Relaxed structures: Fm-3m YN(100) on Ia-3 Ho2O3(100)

9 cells of YN(100) on 1 of Ho2O3(100), with [01-1] along [001]; the film is strained by +1.3% and +1.3% in the plane and −0.3% along its normal. The learned potential PET-MAD placed the film on the substrate, for up to three pairs of terminations. DFT then relaxed up to 6 Å on each side of the interface, with the rest of the substrate held and the rest of the film rigid, and the same atoms of each slab alone.

The interface (64 Ho, 90 N, 96 O and 90 Y atoms), relaxed in r2SCAN+rVV10:
340
Lattice="10.4998 0 0 0 10.4998 0 0 0 60.48" pbc="T T F"
O 8.845 6.673 6.657
O 3.603 9.084 6.658
Ho 4.662 7.722 7.823
Ho 9.909 8.031 7.823
Ho 8.025 5.358 8.095
Ho 2.775 10.396 8.094
O 6.487 6.925 8.843
O 1.237 8.829 8.838
O 4.114 1.453 8.967
O 9.361 3.801 8.965
O 3.587 6.316 9.028
O 8.838 9.434 9.032
O 1.332 1.176 9.366
O 6.581 4.077 9.368
O 9.347 6.61 9.42
O 4.095 9.141 9.419
Ho 2.735 2.486 10.313
Ho 7.984 2.767 10.314
Ho 5.275 5.522 10.329
Ho 0.026 10.231 10.329
Ho 2.553 7.793 10.388
Ho 7.806 7.957 10.391
Ho 5.154 0.298 10.454
Ho 10.405 4.952 10.451
O 9.376 1.296 11.452
O 4.125 3.955 11.453
O 1.107 6.496 11.488
O 6.358 9.255 11.489
O 6.526 1.61 11.689
O 1.275 3.642 11.691
O 3.657 1.135 11.786
O 8.909 4.117 11.786
O 6.844 6.392 11.77
O 1.592 9.36 11.769
O 3.962 6.815 11.896
O 9.213 8.938 11.898
Ho 7.878 0.021 12.69
Ho 2.629 5.23 12.69
Ho 4.944 2.639 13.029
Ho 10.195 2.611 13.028
Ho 5.569 7.843 13.046
Ho 0.319 7.907 13.045
Ho 2.625 0 13.407
Ho 7.875 5.25 13.407
O 1.265 1.594 14.207
O 6.515 3.656 14.207
O 9.235 6.844 14.207
O 3.985 8.906 14.207
O 8.906 1.14 14.332
O 3.656 4.11 14.332
O 1.594 6.39 14.332
O 6.844 9.36 14.332
O 4.11 1.265 14.661
O 9.36 3.985 14.661
O 6.39 6.515 14.661
O 1.14 9.235 14.661
Ho 0 0.34 15.692
Ho 2.625 2.625 15.692
Ho 7.875 2.625 15.692
Ho 5.25 4.91 15.692
Ho 0 5.59 15.692
Ho 2.625 7.875 15.692
Ho 7.875 7.875 15.692
Ho 5.25 10.159 15.692
O 6.39 1.265 16.723
O 1.14 3.985 16.723
O 4.11 6.515 16.723
O 9.36 9.235 16.723
O 1.594 1.14 17.052
O 6.844 4.11 17.052
O 8.906 6.39 17.052
O 3.656 9.36 17.052
O 9.235 1.594 17.177
O 3.985 3.656 17.177
O 1.265 6.844 17.177
O 6.515 8.906 17.177
Ho 7.875 0 17.977
Ho 2.625 5.25 17.977
Ho 0.34 2.625 18.317
Ho 5.59 2.625 18.317
Ho 4.91 7.875 18.317
Ho 10.159 7.875 18.317
Ho 2.625 0 18.657
Ho 7.875 5.25 18.657
O 3.985 1.594 19.457
O 9.235 3.656 19.457
O 6.515 6.844 19.457
O 1.265 8.906 19.457
O 6.844 1.14 19.582
O 1.594 4.11 19.582
O 3.656 6.39 19.582
O 8.906 9.36 19.582
O 1.14 1.265 19.911
O 6.39 3.985 19.911
O 9.36 6.515 19.911
O 4.11 9.235 19.911
Ho 5.25 0.34 20.942
Ho 2.625 2.625 20.942
Ho 7.875 2.625 20.942
Ho 0 4.91 20.942
Ho 5.25 5.59 20.942
Ho 2.625 7.875 20.942
Ho 7.875 7.875 20.942
Ho 0 10.159 20.942
O 9.36 1.265 21.973
O 4.11 3.985 21.973
O 1.14 6.515 21.973
O 6.39 9.235 21.973
O 3.656 1.14 22.302
O 8.906 4.11 22.302
O 6.844 6.39 22.302
O 1.594 9.36 22.302
O 6.515 1.594 22.426
O 1.265 3.656 22.426
O 3.985 6.844 22.426
O 9.235 8.906 22.426
Ho 7.896 0.03 23.202
Ho 2.652 5.209 23.22
Ho 4.922 2.643 23.582
Ho 10.183 2.607 23.581
Ho 5.568 7.85 23.571
Ho 0.322 7.89 23.563
Ho 7.866 5.253 23.926
Ho 2.641 10.488 23.926
O 1.319 1.578 24.7
O 6.52 3.686 24.705
O 8.916 1.15 24.807
O 1.603 6.377 24.791
O 9.241 6.822 24.848
O 6.856 9.36 24.793
O 3.683 4.099 24.864
O 4 8.898 24.876
O 4.163 1.234 25.121
O 9.371 3.993 25.126
O 6.373 6.517 25.15
O 1.163 9.211 25.119
Ho 0.119 5.544 26.106
Ho 5.371 10.173 26.124
Ho 0.031 0.312 26.199
Ho 7.897 2.683 26.173
Ho 2.527 7.731 26.206
Ho 7.788 7.984 26.186
Ho 2.749 2.539 26.268
Ho 5.236 4.948 26.307
O 9.225 9.312 27.042
O 1.232 3.924 27.068
O 6.408 1.313 27.168
O 3.906 6.41 27.156
O 1.612 1.146 27.563
O 9.278 1.669 27.595
O 6.908 4.119 27.589
O 1.155 6.743 27.556
O 6.448 8.989 27.56
O 4.03 3.58 27.862
Ho 7.845 0.007 28.298
Ho 2.454 5.263 28.465
Ho 0.425 2.56 28.653
Ho 5.913 2.777 28.882
O 7.25 1.38 29.745
O 0.969 4.322 29.661
Y 7.734 1.022 31.802
N 5.865 2.88 31.792
Y 0.682 4.504 31.779
Y 4.167 0.989 31.924
N 9.518 2.722 31.908
Y 4.199 4.521 31.946
Y 7.699 4.577 31.899
N 2.493 6.279 31.859
Y 0.696 8.012 31.862
Y 4.224 8.018 31.891
Y 7.692 8.008 31.917
N 9.446 9.746 31.898
Y 0.733 0.983 31.979
N 2.475 2.669 31.97
N 5.967 6.255 31.96
N 9.421 6.278 31.96
N 2.457 9.745 31.96
N 5.938 9.711 31.964
N 4.224 1.015 34.246
N 7.701 4.496 34.225
N 0.708 8.005 34.228
N 0.697 0.995 34.265
N 7.69 1.038 34.292
Y 2.44 2.781 34.279
Y 5.971 2.75 34.255
Y 9.452 2.771 34.259
N 0.717 4.518 34.313
N 4.197 4.516 34.251
Y 2.433 6.254 34.257
Y 5.949 6.275 34.284
Y 9.478 6.254 34.266
N 4.198 8 34.258
N 7.71 8.021 34.259
Y 2.462 9.732 34.283
Y 5.968 9.778 34.266
Y 9.437 9.762 34.273
Y 0.707 1.01 36.698
Y 4.207 1.01 36.698
Y 7.706 1.01 36.698
N 2.457 2.76 36.698
N 5.956 2.76 36.698
N 9.456 2.76 36.698
Y 0.707 4.51 36.698
Y 4.207 4.51 36.698
Y 7.706 4.51 36.698
N 2.457 6.26 36.698
N 5.956 6.26 36.698
N 9.456 6.26 36.698
Y 0.707 8.01 36.698
Y 4.207 8.01 36.698
Y 7.706 8.01 36.698
N 2.457 9.76 36.698
N 5.956 9.76 36.698
N 9.456 9.76 36.698
N 0.707 1.01 39.133
N 4.207 1.01 39.133
N 7.706 1.01 39.133
Y 2.457 2.76 39.133
Y 5.956 2.76 39.133
Y 9.456 2.76 39.133
N 0.707 4.51 39.133
N 4.207 4.51 39.133
N 7.706 4.51 39.133
Y 2.457 6.26 39.133
Y 5.956 6.26 39.133
Y 9.456 6.26 39.133
N 0.707 8.01 39.133
N 4.207 8.01 39.133
N 7.706 8.01 39.133
Y 2.457 9.76 39.133
Y 5.956 9.76 39.133
Y 9.456 9.76 39.133
Y 0.707 1.01 41.568
Y 4.207 1.01 41.568
Y 7.706 1.01 41.568
N 2.457 2.76 41.568
N 5.956 2.76 41.568
N 9.456 2.76 41.568
Y 0.707 4.51 41.568
Y 4.207 4.51 41.568
Y 7.706 4.51 41.568
N 2.457 6.26 41.568
N 5.956 6.26 41.568
N 9.456 6.26 41.568
Y 0.707 8.01 41.568
Y 4.207 8.01 41.568
Y 7.706 8.01 41.568
N 2.457 9.76 41.568
N 5.956 9.76 41.568
N 9.456 9.76 41.568
N 0.707 1.01 44.003
N 4.207 1.01 44.003
N 7.706 1.01 44.003
Y 2.457 2.76 44.003
Y 5.956 2.76 44.003
Y 9.456 2.76 44.003
N 0.707 4.51 44.003
N 4.207 4.51 44.003
N 7.706 4.51 44.003
Y 2.457 6.26 44.003
Y 5.956 6.26 44.003
Y 9.456 6.26 44.003
N 0.707 8.01 44.003
N 4.207 8.01 44.003
N 7.706 8.01 44.003
Y 2.457 9.76 44.003
Y 5.956 9.76 44.003
Y 9.456 9.76 44.003
Y 0.707 1.01 46.438
Y 4.207 1.01 46.438
Y 7.706 1.01 46.438
N 2.457 2.76 46.438
N 5.956 2.76 46.438
N 9.456 2.76 46.438
Y 0.707 4.51 46.438
Y 4.207 4.51 46.438
Y 7.706 4.51 46.438
N 2.457 6.26 46.438
N 5.956 6.26 46.438
N 9.456 6.26 46.438
Y 0.707 8.01 46.438
Y 4.207 8.01 46.438
Y 7.706 8.01 46.438
N 2.457 9.76 46.438
N 5.956 9.76 46.438
N 9.456 9.76 46.438
N 0.707 1.01 48.873
N 4.207 1.01 48.873
N 7.706 1.01 48.873
Y 2.457 2.76 48.873
Y 5.956 2.76 48.873
Y 9.456 2.76 48.873
N 0.707 4.51 48.873
N 4.207 4.51 48.873
N 7.706 4.51 48.873
Y 2.457 6.26 48.873
Y 5.956 6.26 48.873
Y 9.456 6.26 48.873
N 0.707 8.01 48.873
N 4.207 8.01 48.873
N 7.706 8.01 48.873
Y 2.457 9.76 48.873
Y 5.956 9.76 48.873
Y 9.456 9.76 48.873
Y 0.711 1.011 51.312
Y 4.21 1.011 51.312
Y 7.71 1.011 51.312
N 2.451 2.759 51.329
N 5.951 2.759 51.329
N 9.45 2.759 51.329
Y 0.711 4.511 51.312
Y 4.21 4.511 51.312
Y 7.71 4.511 51.312
N 2.451 6.259 51.329
N 5.951 6.259 51.329
N 9.45 6.259 51.329
Y 0.711 8.011 51.312
Y 4.21 8.011 51.312
Y 7.71 8.011 51.312
N 2.451 9.759 51.329
N 5.951 9.759 51.329
N 9.45 9.759 51.329
N 0.701 1.006 53.643
N 4.201 1.006 53.643
N 7.701 1.006 53.643
N 0.701 4.506 53.643
N 4.201 4.506 53.643
N 7.701 4.506 53.643
N 0.701 8.006 53.643
N 4.201 8.006 53.643
N 7.701 8.006 53.643
Y 2.457 2.758 53.674
Y 5.956 2.758 53.674
Y 9.457 2.758 53.674
Y 2.457 6.258 53.674
Y 5.956 6.258 53.674
Y 9.457 6.258 53.674
Y 2.457 9.758 53.674
Y 5.956 9.758 53.674
Y 9.457 9.758 53.674

The strained slab of Fm-3m YN(100) alone (90 N and 90 Y atoms), relaxed in r2SCAN+rVV10:
180
Lattice="10.4998 0 0 0 10.4998 0 0 0 35.84" pbc="T T F"
Y 0.75 1 7.038
Y 4.251 1.001 7.038
Y 7.751 1.001 7.038
Y 0.751 4.5 7.038
Y 4.251 4.502 7.038
Y 7.751 4.501 7.038
Y 0.751 8 7.038
Y 4.251 8.002 7.038
Y 7.751 8.001 7.038
N 2.494 2.751 7.079
N 5.994 2.751 7.079
N 9.494 2.751 7.079
N 2.494 6.251 7.079
N 5.994 6.25 7.079
N 9.494 6.252 7.079
N 2.495 9.751 7.079
N 5.994 9.751 7.079
N 9.494 9.751 7.079
N 0.748 1.001 9.383
N 4.248 1.002 9.383
N 7.748 1.001 9.383
Y 2.501 2.751 9.402
Y 6.001 2.751 9.402
Y 9.501 2.751 9.402
N 0.748 4.501 9.383
N 4.248 4.502 9.383
N 7.748 4.501 9.383
Y 2.501 6.251 9.402
Y 6 6.25 9.402
Y 9.5 6.251 9.402
N 0.748 8.001 9.383
N 4.248 8.001 9.383
N 7.748 8.001 9.383
Y 2.501 9.751 9.402
Y 6.001 9.75 9.402
Y 9.501 9.751 9.402
Y 0.749 1.002 11.834
Y 4.249 1.002 11.834
Y 7.749 1.002 11.834
N 2.499 2.752 11.834
N 5.999 2.752 11.834
N 9.499 2.752 11.834
Y 0.749 4.501 11.834
Y 4.249 4.501 11.834
Y 7.749 4.501 11.834
N 2.499 6.251 11.834
N 5.999 6.251 11.834
N 9.499 6.251 11.834
Y 0.749 8.001 11.834
Y 4.249 8.001 11.834
Y 7.749 8.001 11.834
N 2.499 9.751 11.834
N 5.999 9.751 11.834
N 9.499 9.751 11.834
N 0.749 1.002 14.269
N 4.249 1.002 14.269
N 7.749 1.002 14.269
Y 2.499 2.752 14.269
Y 5.999 2.752 14.269
Y 9.499 2.752 14.269
N 0.749 4.501 14.269
N 4.249 4.501 14.269
N 7.749 4.501 14.269
Y 2.499 6.251 14.269
Y 5.999 6.251 14.269
Y 9.499 6.251 14.269
N 0.749 8.001 14.269
N 4.249 8.001 14.269
N 7.749 8.001 14.269
Y 2.499 9.751 14.269
Y 5.999 9.751 14.269
Y 9.499 9.751 14.269
Y 0.749 1.002 16.704
Y 4.249 1.002 16.704
Y 7.749 1.002 16.704
N 2.499 2.752 16.704
N 5.999 2.752 16.704
N 9.499 2.752 16.704
Y 0.749 4.501 16.704
Y 4.249 4.501 16.704
Y 7.749 4.501 16.704
N 2.499 6.251 16.704
N 5.999 6.251 16.704
N 9.499 6.251 16.704
Y 0.749 8.001 16.704
Y 4.249 8.001 16.704
Y 7.749 8.001 16.704
N 2.499 9.751 16.704
N 5.999 9.751 16.704
N 9.499 9.751 16.704
N 0.749 1.002 19.139
N 4.249 1.002 19.139
N 7.749 1.002 19.139
Y 2.499 2.752 19.139
Y 5.999 2.752 19.139
Y 9.499 2.752 19.139
N 0.749 4.501 19.139
N 4.249 4.501 19.139
N 7.749 4.501 19.139
Y 2.499 6.251 19.139
Y 5.999 6.251 19.139
Y 9.499 6.251 19.139
N 0.749 8.001 19.139
N 4.249 8.001 19.139
N 7.749 8.001 19.139
Y 2.499 9.751 19.139
Y 5.999 9.751 19.139
Y 9.499 9.751 19.139
Y 0.749 1.002 21.574
Y 4.249 1.002 21.574
Y 7.749 1.002 21.574
N 2.499 2.752 21.574
N 5.999 2.752 21.574
N 9.499 2.752 21.574
Y 0.749 4.501 21.574
Y 4.249 4.501 21.574
Y 7.749 4.501 21.574
N 2.499 6.251 21.574
N 5.999 6.251 21.574
N 9.499 6.251 21.574
Y 0.749 8.001 21.574
Y 4.249 8.001 21.574
Y 7.749 8.001 21.574
N 2.499 9.751 21.574
N 5.999 9.751 21.574
N 9.499 9.751 21.574
N 0.749 1.002 24.009
N 4.249 1.002 24.009
N 7.749 1.002 24.009
Y 2.499 2.752 24.009
Y 5.999 2.752 24.009
Y 9.499 2.752 24.009
N 0.749 4.501 24.009
N 4.249 4.501 24.009
N 7.749 4.501 24.009
Y 2.499 6.251 24.009
Y 5.999 6.251 24.009
Y 9.499 6.251 24.009
N 0.749 8.001 24.009
N 4.249 8.001 24.009
N 7.749 8.001 24.009
Y 2.499 9.751 24.009
Y 5.999 9.751 24.009
Y 9.499 9.751 24.009
Y 0.753 1.002 26.448
Y 4.253 1.002 26.448
Y 7.753 1.002 26.448
Y 0.753 4.502 26.448
Y 4.253 4.502 26.448
Y 7.753 4.502 26.448
Y 0.753 8.002 26.448
Y 4.253 8.002 26.448
Y 7.753 8.002 26.448
N 2.494 2.75 26.465
N 5.994 2.75 26.465
N 9.493 2.75 26.465
N 2.494 6.25 26.465
N 5.994 6.25 26.465
N 9.493 6.25 26.465
N 2.494 9.75 26.465
N 5.994 9.75 26.465
N 9.493 9.75 26.465
N 0.744 0.998 28.779
N 4.244 0.998 28.779
N 7.744 0.998 28.779
Y 2.499 2.749 28.81
Y 5.999 2.749 28.81
Y 9.499 2.749 28.81
N 0.744 4.498 28.779
N 4.244 4.498 28.779
N 7.744 4.498 28.779
Y 2.499 6.249 28.81
Y 5.999 6.249 28.81
Y 9.499 6.249 28.81
N 0.744 7.998 28.779
N 4.244 7.998 28.779
N 7.744 7.998 28.779
Y 2.499 9.749 28.81
Y 5.999 9.749 28.81
Y 9.499 9.749 28.81

The interface (64 Ho, 90 N, 96 O and 90 Y atoms), relaxed in r2SCAN+rVV10:
340
Lattice="10.4998 0 0 0 10.4998 0 0 0 60.48" pbc="T T F"
O 3.677 9.161 6.996
Ho 0.557 2.862 8.222
Ho 4.654 7.754 8.182
Ho 2.779 10.313 8.51
Ho 7.86 5.265 8.736
O 9.245 3.52 8.975
O 6.533 6.981 9.023
O 3.991 1.462 9.333
O 1.083 1.261 9.404
O 1.555 4.096 9.417
O 3.67 6.383 9.436
O 1.288 8.959 9.401
O 4.166 9.145 9.787
O 6.629 4.068 9.893
O 9.12 6.418 9.924
O 7.635 0.222 10.048
Ho 5.385 0.322 10.683
Ho 7.992 2.403 10.685
Ho 2.751 2.59 10.735
Ho 7.696 7.997 10.73
Ho 0.023 10.147 10.723
Ho 0.01 4.958 10.845
Ho 5.2 5.531 10.789
Ho 2.555 7.813 10.768
O 4.124 3.954 11.827
O 9.545 1.265 11.89
O 1.098 6.508 11.884
O 6.269 9.219 11.955
O 8.922 4.049 12.111
O 6.831 6.456 12.09
O 9.211 8.884 12.097
O 3.699 1.117 12.156
O 6.561 1.648 12.231
O 1.302 3.641 12.243
O 1.528 9.398 12.168
O 3.953 6.789 12.294
Ho 7.875 0.004 13.027
Ho 2.616 5.223 13.118
Ho 4.937 2.592 13.418
Ho 10.196 2.64 13.436
Ho 0.303 7.9 13.422
Ho 5.541 7.85 13.451
Ho 2.625 0 13.789
Ho 7.875 5.25 13.789
O 1.265 1.594 14.589
O 6.515 3.656 14.589
O 9.235 6.844 14.589
O 3.985 8.906 14.589
O 8.906 1.14 14.713
O 3.656 4.11 14.713
O 1.594 6.39 14.713
O 6.844 9.36 14.713
O 4.11 1.265 15.042
O 9.36 3.985 15.042
O 6.39 6.515 15.042
O 1.14 9.235 15.042
Ho 0 0.34 16.073
Ho 2.625 2.625 16.073
Ho 7.875 2.625 16.073
Ho 5.25 4.91 16.073
Ho 0 5.59 16.073
Ho 2.625 7.875 16.073
Ho 7.875 7.875 16.073
Ho 5.25 10.159 16.073
O 6.39 1.265 17.105
O 1.14 3.985 17.105
O 4.11 6.515 17.105
O 9.36 9.235 17.105
O 1.594 1.14 17.433
O 6.844 4.11 17.433
O 8.906 6.39 17.433
O 3.656 9.36 17.433
O 9.235 1.594 17.558
O 3.985 3.656 17.558
O 1.265 6.844 17.558
O 6.515 8.906 17.558
Ho 7.875 0 18.358
Ho 2.625 5.25 18.358
Ho 0.34 2.625 18.698
Ho 5.59 2.625 18.698
Ho 4.91 7.875 18.698
Ho 10.159 7.875 18.698
Ho 2.625 0 19.039
Ho 7.875 5.25 19.039
O 3.985 1.594 19.839
O 9.235 3.656 19.839
O 6.515 6.844 19.839
O 1.265 8.906 19.839
O 6.844 1.14 19.963
O 1.594 4.11 19.963
O 3.656 6.39 19.963
O 8.906 9.36 19.963
O 1.14 1.265 20.292
O 6.39 3.985 20.292
O 9.36 6.515 20.292
O 4.11 9.235 20.292
Ho 5.25 0.34 21.323
Ho 2.625 2.625 21.323
Ho 7.875 2.625 21.323
Ho 0 4.91 21.323
Ho 5.25 5.59 21.323
Ho 2.625 7.875 21.323
Ho 7.875 7.875 21.323
Ho 0 10.159 21.323
O 9.36 1.265 22.354
O 4.11 3.985 22.354
O 1.14 6.515 22.354
O 6.39 9.235 22.354
O 3.656 1.14 22.683
O 8.906 4.11 22.683
O 6.844 6.39 22.683
O 1.594 9.36 22.683
O 6.515 1.594 22.808
O 1.265 3.656 22.808
O 3.985 6.844 22.808
O 9.235 8.906 22.808
Ho 7.909 0.027 23.598
Ho 2.638 5.218 23.628
Ho 0.315 7.899 23.936
Ho 5.577 7.866 23.899
Ho 4.891 2.629 24.003
Ho 10.201 2.591 23.963
Ho 7.88 5.237 24.249
Ho 2.565 0.076 24.337
O 9.229 6.822 25.045
O 6.533 3.674 25.061
O 3.943 8.943 25.137
O 6.855 9.344 25.124
O 8.981 1.116 25.209
O 1.583 6.419 25.217
O 1.266 1.662 25.29
O 3.653 4.093 25.278
O 9.44 3.997 25.476
O 6.358 6.503 25.459
O 4.038 1.273 25.582
O 1.108 9.277 25.55
Ho 5.346 10.156 26.383
Ho 8.009 2.672 26.548
Ho 2.545 7.831 26.457
Ho 7.797 7.78 26.532
Ho 5.288 4.947 26.567
Ho 10.489 5.528 26.555
Ho 0.045 0.393 26.794
Ho 2.599 2.616 26.861
O 6.411 1.307 27.304
O 3.975 6.521 27.433
O 9.303 9.15 27.608
O 1.368 4.265 27.666
O 8.922 6.362 27.833
O 6.37 8.895 27.812
O 6.938 4.114 27.864
O 9.109 1.504 28.042
O 1.686 1.035 28.248
O 4.094 3.745 28.24
O 1.278 7.109 28.159
Ho 7.701 10.433 28.515
Ho 2.74 5.495 28.764
Ho 5.869 2.747 28.956
Ho 9.956 7.641 29.025
O 6.51 0.935 29.945
Y 1.353 1.038 30.499
N 9.715 9.688 31.034
N 2.788 6.218 31.166
N 2.78 2.775 31.312
Y 8.037 4.627 31.293
N 9.842 6.405 31.25
Y 4.632 7.976 31.342
N 2.845 9.807 31.321
Y 4.718 0.861 31.367
Y 8.227 1.153 31.358
N 9.747 2.91 31.417
N 6.293 3.069 31.406
Y 0.983 4.446 31.378
Y 1.19 8.061 31.438
Y 4.549 4.528 31.478
N 6.284 6.301 31.478
Y 7.964 8.065 31.513
N 6.219 9.516 31.636
N 4.602 1.032 33.714
N 8.113 1.05 33.712
Y 2.778 2.696 33.684
Y 6.348 2.809 33.73
Y 9.858 2.77 33.728
N 1.063 4.537 33.693
N 8.083 4.583 33.737
Y 9.809 6.285 33.739
N 1.093 8.054 33.685
Y 2.818 9.824 33.723
Y 9.886 9.852 33.734
N 4.538 4.539 33.753
Y 2.836 6.272 33.78
Y 6.312 6.278 33.781
N 4.502 7.976 33.772
N 8.112 8.038 33.778
Y 6.331 9.789 33.804
N 1.069 1.004 33.872
Y 1.078 1.037 36.178
Y 4.577 1.037 36.178
Y 8.078 1.037 36.178
N 2.828 2.787 36.178
N 6.327 2.787 36.178
N 9.827 2.787 36.178
Y 1.078 4.537 36.178
Y 4.577 4.537 36.178
Y 8.078 4.537 36.178
N 2.828 6.287 36.178
N 6.327 6.287 36.178
N 9.827 6.287 36.178
Y 1.078 8.037 36.178
Y 4.577 8.037 36.178
Y 8.078 8.037 36.178
N 2.828 9.787 36.178
N 6.327 9.787 36.178
N 9.827 9.787 36.178
N 1.078 1.037 38.613
N 4.577 1.037 38.613
N 8.078 1.037 38.613
Y 2.828 2.787 38.613
Y 6.327 2.787 38.613
Y 9.827 2.787 38.613
N 1.078 4.537 38.613
N 4.577 4.537 38.613
N 8.078 4.537 38.613
Y 2.828 6.287 38.613
Y 6.327 6.287 38.613
Y 9.827 6.287 38.613
N 1.078 8.037 38.613
N 4.577 8.037 38.613
N 8.078 8.037 38.613
Y 2.828 9.787 38.613
Y 6.327 9.787 38.613
Y 9.827 9.787 38.613
Y 1.078 1.037 41.048
Y 4.577 1.037 41.048
Y 8.078 1.037 41.048
N 2.828 2.787 41.048
N 6.327 2.787 41.048
N 9.827 2.787 41.048
Y 1.078 4.537 41.048
Y 4.577 4.537 41.048
Y 8.078 4.537 41.048
N 2.828 6.287 41.048
N 6.327 6.287 41.048
N 9.827 6.287 41.048
Y 1.078 8.037 41.048
Y 4.577 8.037 41.048
Y 8.078 8.037 41.048
N 2.828 9.787 41.048
N 6.327 9.787 41.048
N 9.827 9.787 41.048
N 1.078 1.037 43.483
N 4.577 1.037 43.483
N 8.078 1.037 43.483
Y 2.828 2.787 43.483
Y 6.327 2.787 43.483
Y 9.827 2.787 43.483
N 1.078 4.537 43.483
N 4.577 4.537 43.483
N 8.078 4.537 43.483
Y 2.828 6.287 43.483
Y 6.327 6.287 43.483
Y 9.827 6.287 43.483
N 1.078 8.037 43.483
N 4.577 8.037 43.483
N 8.078 8.037 43.483
Y 2.828 9.787 43.483
Y 6.327 9.787 43.483
Y 9.827 9.787 43.483
Y 1.078 1.037 45.918
Y 4.577 1.037 45.918
Y 8.078 1.037 45.918
N 2.828 2.787 45.918
N 6.327 2.787 45.918
N 9.827 2.787 45.918
Y 1.078 4.537 45.918
Y 4.577 4.537 45.918
Y 8.078 4.537 45.918
N 2.828 6.287 45.918
N 6.327 6.287 45.918
N 9.827 6.287 45.918
Y 1.078 8.037 45.918
Y 4.577 8.037 45.918
Y 8.078 8.037 45.918
N 2.828 9.787 45.918
N 6.327 9.787 45.918
N 9.827 9.787 45.918
N 1.078 1.037 48.353
N 4.577 1.037 48.353
N 8.078 1.037 48.353
Y 2.828 2.787 48.353
Y 6.327 2.787 48.353
Y 9.827 2.787 48.353
N 1.078 4.537 48.353
N 4.577 4.537 48.353
N 8.078 4.537 48.353
Y 2.828 6.287 48.353
Y 6.327 6.287 48.353
Y 9.827 6.287 48.353
N 1.078 8.037 48.353
N 4.577 8.037 48.353
N 8.078 8.037 48.353
Y 2.828 9.787 48.353
Y 6.327 9.787 48.353
Y 9.827 9.787 48.353
Y 1.081 1.038 50.792
Y 4.582 1.038 50.792
Y 8.081 1.038 50.792
N 2.822 2.786 50.809
N 6.322 2.786 50.809
N 9.822 2.786 50.809
Y 1.081 4.538 50.792
Y 4.582 4.538 50.792
Y 8.081 4.538 50.792
N 2.822 6.286 50.809
N 6.322 6.286 50.809
N 9.822 6.286 50.809
Y 1.081 8.038 50.792
Y 4.582 8.038 50.792
Y 8.081 8.038 50.792
N 2.822 9.786 50.809
N 6.322 9.786 50.809
N 9.822 9.786 50.809
N 1.072 1.033 53.123
N 4.572 1.033 53.123
N 8.072 1.033 53.123
N 1.072 4.533 53.123
N 4.572 4.533 53.123
N 8.072 4.533 53.123
N 1.072 8.033 53.123
N 4.572 8.033 53.123
N 8.072 8.033 53.123
Y 2.828 2.785 53.154
Y 6.328 2.785 53.154
Y 9.828 2.785 53.154
Y 2.828 6.285 53.154
Y 6.328 6.285 53.154
Y 9.828 6.285 53.154
Y 2.828 9.785 53.154
Y 6.328 9.785 53.154
Y 9.828 9.785 53.154
